Relaxed surfaces of Sr2GaAl (R3m)

Miller indices refer to the conventional cell with roughly a = 4.5 Å, c = 24.4 Å. A slab's termination, or an adsorbate's site, needn't be the most stable one. Unless it was free, the lattice is the bulk crystal's, which may come from another functional.

A (0001) slab (2 Al, 2 Ga and 4 Sr atoms), relaxed in r2SCAN with the first 2 atoms held:
8
Lattice="4.4085 0 0 -2.2042 3.8178 0 0 0 28.3767" pbc="T T F"
Sr 0 0 12.242
Sr 0 2.545 16.135
Sr 0 0 7.778
Ga 2.204 1.273 9.921
Al 0 2.545 9.985
Ga 0 0 18.422
Al 2.204 1.273 18.411
Sr 0 2.545 20.601

A (0 1 -1 11) slab (7 Al, 7 Ga and 14 Sr atoms), relaxed in r2SCAN with the first 10 atoms held:
28
Lattice="4.4085 0 0 2.2042 16.3438 0 0 0 29.1421" pbc="T T F"
Al 2.204 13.164 12.279
Ga 4.408 12.062 12.916
Sr 4.408 6.538 13.611
Sr 4.408 15.422 13.56
Al 4.408 9.894 14.25
Ga 2.204 8.792 14.886
Sr 2.204 12.152 15.531
Sr 2.204 3.268 15.582
Al 2.204 6.624 16.22
Ga 4.408 5.522 16.857
Sr 4.408 0.3 7.869
Al 4.408 3.577 8.577
Ga 2.204 2.386 9.022
Sr 2.204 5.716 9.579
Sr 4.408 13.141 9.728
Al 2.204 0.103 10.292
Ga 2.204 15.338 10.929
Sr 4.408 2.386 11.674
Sr 2.204 9.795 11.688
Sr 2.204 16.314 17.428
Sr 4.408 8.901 17.455
Al 4.408 3.323 18.165
Ga 2.204 2.28 18.928
Sr 2.204 5.548 19.405
Sr 4.408 12.951 19.637
Al 4.408 16.256 20.07
Ga 2.204 15.06 20.409
Sr 4.408 2.006 21.256

A (1 0 -1 10) slab (7 Al, 7 Ga and 14 Sr atoms), relaxed in r2SCAN with the first 10 atoms held:
28
Lattice="4.4085 0 0 0 15.2679 0 0 0 29.7319" pbc="T T F"
Al 0 5.507 12.398
Ga 2.204 6.554 13.121
Sr 2.204 3.187 13.595
Sr 2.204 12.061 14.028
Al 2.204 8.689 14.507
Ga 0 9.737 15.23
Sr 0 6.369 15.704
Sr 0 15.243 16.137
Al 0 11.871 16.617
Ga 2.204 12.919 17.34
Sr 0 2.217 7.847
Al 0 14.177 8.383
Ga 2.204 0.081 8.905
Sr 2.204 11.989 9.284
Sr 2.204 5.698 9.857
Al 2.204 2.341 10.25
Ga 0 3.39 10.974
Sr 0 15.241 11.532
Sr 0 8.894 11.953
Sr 2.204 9.539 17.783
Sr 2.204 3.181 18.15
Al 2.204 15.066 18.723
Ga 0 0.789 19.556
Sr 0 12.74 19.869
Sr 0 6.453 20.503
Al 0 3.132 20.783
Ga 2.204 4.314 21.198
Sr 2.204 0.992 21.869
